Relaxed structures from a DFT study of a free-standing (100) film of 6 cation layers cut from monoclinic (P21/c) ZrO2; with 1 HCl taken up on each face per 28 Å² cell

They can include metastable forms, forms that only their symmetry keeps from distorting, and reference structures, such as a clean host or a free molecule. Many lattices were held, and may come from another functional. Learned potentials proposed many of the starting structures, and made any amorphous part.

A film (2 Cl, 2 H, 24 O and 12 Zr atoms), relaxed in r2SCAN+rVV10:
40
Lattice="5.2336 0 0 0 5.2913 0 0 0 30.7" pbc="T T F"
Cl 3.774 0.196 6.995
H 0.389 0.989 7.375
O 0.956 1.424 8.046
O 1.412 4.077 8.114
Zr 2.364 0.249 9.033
Zr 0.274 3.02 9.254
O 3.897 1.604 9.995
O 3.951 4.245 9.991
O 1.37 1.728 10.515
O 1.286 4.365 10.628
Zr 5.007 0.386 11.407
Zr 2.857 2.999 11.415
O 4.434 2.179 12.437
O 3.478 4.808 12.446
O 0.851 0.34 13.183
O 1.818 2.965 13.193
Zr 0.244 2.135 14.223
Zr 2.414 4.782 14.211
O 3.901 0.78 15.079
O 3.989 3.424 15.087
O 1.371 0.906 15.616
O 1.284 3.553 15.609
Zr 2.859 2.196 16.485
Zr 5.028 4.842 16.473
O 4.421 1.345 17.512
O 3.453 4.011 17.503
O 1.794 2.165 18.25
O 0.835 4.794 18.259
Zr 0.263 1.296 19.289
Zr 2.413 3.972 19.281
O 3.985 2.608 20.067
O 3.901 5.245 20.181
O 1.374 0.075 20.699
O 1.32 2.725 20.708
Zr 4.996 3.95 21.44
Zr 2.908 1.426 21.663
O 3.861 2.89 22.581
O 4.316 0.252 22.65
H 4.883 0.684 23.324
Cl 1.504 1.461 23.705

A film (2 Cl, 2 H, 24 O and 12 Zr atoms), relaxed in r2SCAN+rVV10:
40
Lattice="5.2336 0 0 0 5.2913 0 0 0 30.7" pbc="T T F"
Cl 3.845 0.154 7.027
H 1.579 3.889 7.017
O 1.396 4.069 7.944
O 1.115 1.505 8.086
Zr 2.382 0.354 8.975
Zr 0.286 2.878 9.231
O 3.912 1.59 9.937
O 3.981 4.209 10.001
O 1.312 4.355 10.438
O 1.355 1.715 10.607
Zr 5.012 0.324 11.364
Zr 2.863 3.011 11.391
O 4.402 2.126 12.401
O 3.467 4.787 12.431
O 0.834 0.296 13.144
O 1.78 2.965 13.153
Zr 0.225 2.101 14.177
Zr 2.393 4.751 14.192
O 3.97 3.389 15.05
O 3.884 0.748 15.052
O 1.353 0.875 15.576
O 1.264 3.518 15.582
Zr 5.01 4.808 16.439
Zr 2.843 2.162 16.452
O 4.406 1.315 17.48
O 3.436 3.981 17.466
O 1.78 2.137 18.219
O 0.82 4.766 18.224
Zr 2.398 3.948 19.246
Zr 0.248 1.269 19.254
O 3.972 2.584 20.031
O 3.885 5.22 20.142
O 1.361 0.052 20.662
O 1.306 2.702 20.677
Zr 4.981 3.929 21.401
Zr 2.892 1.407 21.629
O 3.838 2.88 22.545
O 4.316 0.243 22.602
H 4.882 0.664 23.282
Cl 1.51 1.401 23.683

A film (2 Cl, 2 H, 24 O and 12 Zr atoms), relaxed in r2SCAN+rVV10:
40
Lattice="5.2336 0 0 0 5.2913 0 0 0 30.6" pbc="T T F"
Cl 3.844 0.154 7.013
H 1.571 3.898 6.998
O 1.389 4.077 7.926
O 1.116 1.513 8.067
Zr 2.379 0.358 8.957
Zr 0.283 2.883 9.212
O 3.908 1.595 9.92
O 3.977 4.213 9.985
O 1.308 4.359 10.42
O 1.351 1.718 10.588
Zr 5.008 0.328 11.347
Zr 2.858 3.014 11.374
O 4.396 2.127 12.386
O 3.464 4.789 12.416
O 0.831 0.3 13.126
O 1.773 2.969 13.135
Zr 0.22 2.103 14.162
Zr 2.388 4.755 14.175
O 3.879 0.75 15.035
O 3.964 3.39 15.04
O 1.348 0.88 15.56
O 1.262 3.52 15.565
Zr 2.836 2.167 16.439
Zr 5.005 4.806 16.425
O 4.392 1.303 17.463
O 3.448 3.972 17.473
O 1.779 2.146 18.214
O 0.846 4.775 18.185
Zr 0.241 1.259 19.226
Zr 2.391 3.947 19.252
O 3.968 2.557 20.011
O 3.925 5.208 20.18
O 1.36 0.061 20.613
O 1.292 2.679 20.68
Zr 2.9 1.393 21.387
Zr 4.996 3.915 21.642
O 3.738 2.757 22.534
O 4.002 0.193 22.674
H 4.182 0.371 23.602
Cl 1.229 4.123 23.585
